Relaxed structures: F-43m ZnSe(110) on I-42d MgGeP2(101)

6 cells of ZnSe(110) on 4 of MgGeP2(101), with [001] along [010]; the film is strained by +1.8% and +0.6% in the plane and −0.8% along its normal. The learned potential PET-MAD placed the film on the substrate, for up to three pairs of terminations. DFT then relaxed up to 6 Å on each side of the interface, with the rest of the substrate held and the rest of the film rigid, and the same atoms of each slab alone.

The interface (32 Ge, 32 Mg, 64 P, 60 Se and 60 Zn atoms), relaxed in r2SCAN+rVV10:
248
Lattice="-11.4915 0 0 5.7457 -12.0464 0 0 0 53.76" pbc="T T F"
P 0.801 -9.929 7.322
P -7.817 -3.906 7.322
Mg 0.61 -7.404 8.047
Mg -8.008 -1.381 8.047
P -1.003 -10.962 8.279
P 1.87 -4.938 8.279
P 4.355 -11.446 8.355
P -4.263 -5.423 8.355
Mg -5.151 -7.825 8.488
Mg -2.278 -1.802 8.488
Ge -2.8 -9.29 8.64
Ge 0.072 -3.267 8.64
Ge 2.615 -9.973 8.969
Ge -6.004 -3.95 8.969
P -7.561 -7.951 9.406
P -4.688 -1.928 9.406
P -1.452 -7.519 9.511
P -10.071 -1.496 9.511
Ge 0.005 -12.004 10.233
Ge -5.653 -11.728 10.158
Ge -8.613 -5.981 10.233
Ge -2.78 -5.705 10.158
P -4.176 -9.931 10.581
P -1.304 -3.907 10.581
P 1.389 -10.305 10.864
P -7.23 -4.282 10.864
Mg -0.046 -8.289 11.474
Mg -5.798 -8.172 11.497
Mg -8.664 -2.266 11.474
Mg -2.925 -2.148 11.497
P 1.563 -6.447 12.099
P -4.066 -6.325 12.059
P -7.055 -0.423 12.099
P -1.193 -0.302 12.059
Mg -2.873 -10.548 12.753
Mg 2.873 -10.548 12.753
Mg -5.746 -4.525 12.753
Mg 0 -4.525 12.753
P -7.182 -8.617 13.537
P -1.436 -8.617 13.537
P -10.055 -2.594 13.537
P -4.309 -2.594 13.537
Ge -2.873 -6.851 14.016
Ge 2.873 -6.851 14.016
Ge -5.746 -0.828 14.016
Ge 0 -0.828 14.016
P -4.483 -11.026 14.647
P 1.263 -11.026 14.647
P -7.356 -5.003 14.647
P -1.61 -5.003 14.647
Ge -5.746 -9.178 15.278
Ge 0 -9.178 15.278
Ge -8.619 -3.155 15.278
Ge -2.873 -3.155 15.278
P -4.309 -7.412 15.757
P 1.436 -7.412 15.757
P -7.182 -1.389 15.757
P -1.436 -1.389 15.757
Mg -2.873 -11.504 16.541
Mg 2.873 -11.504 16.541
Mg -5.746 -5.481 16.541
Mg 0 -5.481 16.541
P -1.263 -9.656 17.172
P 4.483 -9.656 17.172
P -4.136 -3.633 17.172
P 1.61 -3.633 17.172
Mg -2.873 -7.808 17.803
Mg 2.873 -7.808 17.803
Mg -5.746 -1.784 17.803
Mg 0 -1.784 17.803
P -4.309 -11.9 18.587
P 1.436 -11.9 18.587
P -7.182 -5.877 18.587
P -1.436 -5.877 18.587
Ge -5.746 -10.134 19.066
Ge 0 -10.134 19.066
Ge -8.619 -4.111 19.066
Ge -2.873 -4.111 19.066
P -4.483 -8.286 19.697
P 1.263 -8.286 19.697
P -7.356 -2.262 19.697
P -1.61 -2.262 19.697
Ge -5.746 -6.437 20.328
Ge 0 -6.437 20.328
Ge -8.619 -0.414 20.328
Ge -2.873 -0.414 20.328
P -1.436 -10.695 20.808
P 4.309 -10.695 20.808
P -4.309 -4.672 20.808
P 1.436 -4.672 20.808
Mg -5.549 -2.599 21.379
Mg 0.089 -2.68 21.547
Mg -2.946 -8.815 21.634
Mg 2.805 -8.79 21.638
P -7.058 -6.957 22.218
P -1.318 -6.991 22.241
P -4.059 -0.794 22.247
P -9.875 -0.778 22.257
Mg 0.032 -11.042 22.849
Mg -5.785 -11.019 22.922
Mg -8.674 -5.106 22.867
Mg -2.814 -5.029 22.866
P -7.157 -3.087 23.143
P -1.257 -3.124 23.59
P -4.335 -9.164 23.72
P 1.378 -9.101 23.78
Ge -8.377 -1.333 23.939
Ge -5.767 -7.373 24.118
Ge -2.825 -1.52 24.068
Ge -0.198 -7.373 24.286
P -4.657 -5.426 24.612
P 1.064 -5.501 24.671
P -1.408 -11.572 24.804
Ge -5.958 -3.535 25.011
P 4.217 -11.756 25.065
Ge 3.014 -9.575 25.361
Ge -0.069 -3.638 25.538
Ge -3.043 -9.961 25.589
P -4.159 -2.275 25.786
P -9.462 -2.223 25.826
P -1.807 -7.908 26.047
P -7.272 -7.716 25.954
P -7.845 -3.613 26.528
Mg -5.248 -0.142 26.504
Mg 2.492 -5.905 26.62
Mg -3.562 -6.107 26.683
Mg -4.56 -11.883 26.866
P 2.931 -11.285 26.851
Zn -0.581 -3.622 28.035
Zn -0.855 -7.788 28.23
Zn -6.498 -7.732 28.243
Se 0.503 -9.79 28.448
Se -5.273 -9.791 28.531
Se 0.607 -5.771 28.471
Se -5.306 -5.574 28.505
Zn -6.862 -3.446 28.618
Zn 4.391 -11.387 28.736
Se 0.144 -1.38 28.68
Se -5.444 -1.501 28.767
Zn -0.783 -11.536 29.356
Se -2.335 -3.672 30.233
Se 3.376 -7.673 30.303
Se -2.403 -7.645 30.297
Zn 1.83 -9.581 30.506
Zn -3.933 -9.548 30.527
Zn 1.876 -5.725 30.534
Zn -3.83 -5.613 30.467
Zn -9.767 -1.652 30.531
Zn -3.78 -1.722 30.54
Se -8.302 -3.633 30.554
Se -2.657 -11.642 30.709
Se 3.144 -11.631 30.732
Zn -6.806 -7.619 32.409
Zn -1.084 -7.638 32.404
Se -5.32 -5.639 32.433
Zn -1.089 -3.67 32.375
Zn -0.976 -11.686 32.54
Zn 4.776 -11.643 32.524
Se -5.363 -9.605 32.498
Se 0.366 -9.623 32.474
Se 0.384 -5.664 32.466
Zn -6.767 -3.644 32.479
Se -5.328 -1.664 32.482
Se 0.34 -1.656 32.527
Se -2.478 -11.667 34.443
Se 3.268 -11.667 34.443
Zn -3.902 -9.66 34.443
Zn 1.844 -9.66 34.443
Se -2.478 -7.652 34.443
Se 3.268 -7.652 34.443
Zn -3.902 -5.644 34.443
Zn 1.844 -5.644 34.443
Se -8.224 -3.636 34.443
Se -2.478 -3.636 34.443
Zn -9.647 -1.629 34.443
Zn -3.902 -1.629 34.443
Zn -1.029 -11.668 36.422
Zn 4.717 -11.668 36.422
Se -5.351 -9.659 36.422
Se 0.395 -9.659 36.422
Zn -6.775 -7.652 36.422
Zn -1.029 -7.652 36.422
Se -5.351 -5.644 36.422
Se 0.395 -5.644 36.422
Zn -6.775 -3.637 36.422
Zn -1.029 -3.637 36.422
Se -5.351 -1.628 36.422
Se 0.395 -1.628 36.422
Se -2.478 -11.667 38.401
Se 3.268 -11.667 38.401
Zn -3.902 -9.66 38.401
Zn 1.844 -9.66 38.401
Se -2.478 -7.652 38.401
Se 3.268 -7.652 38.401
Zn -3.902 -5.644 38.401
Zn 1.844 -5.644 38.401
Se -8.224 -3.636 38.401
Se -2.478 -3.636 38.401
Zn -9.647 -1.629 38.401
Zn -3.902 -1.629 38.401
Zn -1.029 -11.668 40.38
Zn 4.717 -11.668 40.38
Se -5.351 -9.659 40.38
Se 0.395 -9.659 40.38
Zn -6.775 -7.652 40.38
Zn -1.029 -7.652 40.38
Se -5.351 -5.644 40.38
Se 0.395 -5.644 40.38
Zn -6.775 -3.637 40.38
Zn -1.029 -3.637 40.38
Se -5.351 -1.628 40.38
Se 0.395 -1.628 40.38
Zn -3.892 -9.655 42.332
Zn 1.853 -9.655 42.332
Zn -3.892 -5.64 42.332
Zn 1.853 -5.64 42.332
Zn -9.638 -1.625 42.332
Zn -3.892 -1.625 42.332
Se -2.46 -11.663 42.373
Se 3.285 -11.663 42.373
Se -2.46 -7.648 42.373
Se 3.285 -7.648 42.373
Se -8.206 -3.632 42.373
Se -2.46 -3.632 42.373
Se -5.35 -9.653 44.321
Se 0.396 -9.653 44.321
Se -5.35 -5.638 44.321
Se 0.396 -5.638 44.321
Se -5.35 -1.623 44.321
Se 0.396 -1.623 44.321
Zn -1.034 -11.661 44.406
Zn 4.712 -11.661 44.406
Zn -6.78 -7.645 44.406
Zn -1.034 -7.645 44.406
Zn -6.78 -3.63 44.406
Zn -1.034 -3.63 44.406
Zn -3.483 -9.653 45.826
Zn 2.262 -9.653 45.826
Zn -3.483 -5.638 45.826
Zn 2.262 -5.638 45.826
Zn -9.229 -1.622 45.826
Zn -3.483 -1.622 45.826
Se -2.358 -11.661 46.447
Se 3.388 -11.661 46.447
Se -2.358 -7.646 46.447
Se 3.388 -7.646 46.447
Se -8.104 -3.63 46.447
Se -2.358 -3.63 46.447

The strained slab of F-43m ZnSe(110) alone (60 Se and 60 Zn atoms), relaxed in r2SCAN+rVV10:
120
Lattice="-11.4915 0 0 5.7457 -12.0464 0 0 0 32" pbc="T T F"
Se -5.238 -9.652 6.968
Se 0.508 -9.655 6.968
Se -5.236 -5.636 6.965
Se 0.508 -5.638 6.969
Se -5.237 -1.622 6.967
Se 0.508 -1.621 6.968
Zn -0.613 -11.661 7.59
Zn 5.133 -11.659 7.59
Zn -6.358 -7.643 7.591
Zn -0.612 -7.646 7.592
Zn -6.359 -3.629 7.59
Zn -0.612 -3.629 7.592
Zn -3.908 -9.653 9.004
Zn 1.837 -9.653 9.004
Zn -3.909 -5.638 9.004
Zn 1.838 -5.638 9.005
Zn -9.654 -1.622 9.004
Zn -3.908 -1.622 9.004
Se -2.481 -11.662 9.093
Se 3.265 -11.661 9.093
Se -2.481 -7.647 9.094
Se 3.265 -7.647 9.094
Se -8.227 -3.631 9.093
Se -2.482 -3.631 9.093
Se -5.333 -9.658 11.04
Se 0.412 -9.658 11.04
Se -5.334 -5.643 11.04
Se 0.412 -5.642 11.04
Se -5.333 -1.627 11.041
Se 0.412 -1.626 11.04
Zn -1.017 -11.665 11.076
Zn 4.728 -11.664 11.076
Zn -6.763 -7.649 11.077
Zn -1.017 -7.649 11.076
Zn -6.763 -3.634 11.076
Zn -1.017 -3.633 11.076
Se -2.478 -11.671 13.03
Se 3.268 -11.671 13.03
Zn -3.901 -9.664 13.03
Zn 1.845 -9.664 13.03
Se -2.478 -7.655 13.03
Se 3.268 -7.655 13.03
Zn -3.901 -5.648 13.03
Zn 1.845 -5.648 13.03
Se -8.223 -3.639 13.03
Se -2.478 -3.639 13.03
Zn -9.647 -1.633 13.03
Zn -3.901 -1.633 13.03
Zn -1.028 -11.671 15.009
Zn 4.717 -11.671 15.009
Se -5.351 -9.663 15.009
Se 0.395 -9.663 15.009
Zn -6.774 -7.656 15.009
Zn -1.028 -7.656 15.009
Se -5.351 -5.647 15.009
Se 0.395 -5.647 15.009
Zn -6.774 -3.64 15.009
Zn -1.028 -3.64 15.009
Se -5.351 -1.632 15.009
Se 0.395 -1.632 15.009
Se -2.478 -11.671 16.988
Se 3.268 -11.671 16.988
Zn -3.901 -9.664 16.988
Zn 1.845 -9.664 16.988
Se -2.478 -7.655 16.988
Se 3.268 -7.655 16.988
Zn -3.901 -5.648 16.988
Zn 1.845 -5.648 16.988
Se -8.223 -3.639 16.988
Se -2.478 -3.639 16.988
Zn -9.647 -1.633 16.988
Zn -3.901 -1.633 16.988
Zn -1.028 -11.671 18.967
Zn 4.717 -11.671 18.967
Se -5.351 -9.663 18.967
Se 0.395 -9.663 18.967
Zn -6.774 -7.656 18.967
Zn -1.028 -7.656 18.967
Se -5.351 -5.647 18.967
Se 0.395 -5.647 18.967
Zn -6.774 -3.64 18.967
Zn -1.028 -3.64 18.967
Se -5.351 -1.632 18.967
Se 0.395 -1.632 18.967
Zn -3.892 -9.659 20.919
Zn 1.854 -9.659 20.919
Zn -3.892 -5.644 20.919
Zn 1.854 -5.644 20.919
Zn -9.637 -1.628 20.919
Zn -3.892 -1.628 20.919
Se -2.46 -11.667 20.96
Se 3.286 -11.667 20.96
Se -2.46 -7.651 20.96
Se 3.286 -7.651 20.96
Se -8.205 -3.636 20.96
Se -2.46 -3.636 20.96
Se -5.349 -9.657 22.908
Se 0.396 -9.657 22.908
Se -5.349 -5.642 22.908
Se 0.396 -5.642 22.908
Se -5.349 -1.626 22.908
Se 0.396 -1.626 22.908
Zn -1.033 -11.664 22.994
Zn 4.712 -11.664 22.994
Zn -6.779 -7.649 22.994
Zn -1.034 -7.649 22.994
Zn -6.779 -3.633 22.994
Zn -1.034 -3.633 22.994
Zn -3.483 -9.657 24.413
Zn 2.263 -9.657 24.413
Zn -3.483 -5.641 24.413
Zn 2.263 -5.641 24.413
Zn -9.228 -1.626 24.413
Zn -3.483 -1.626 24.413
Se -2.357 -11.665 25.035
Se 3.389 -11.665 25.035
Se -2.357 -7.649 25.035
Se 3.389 -7.649 25.035
Se -8.103 -3.634 25.035
Se -2.357 -3.634 25.035
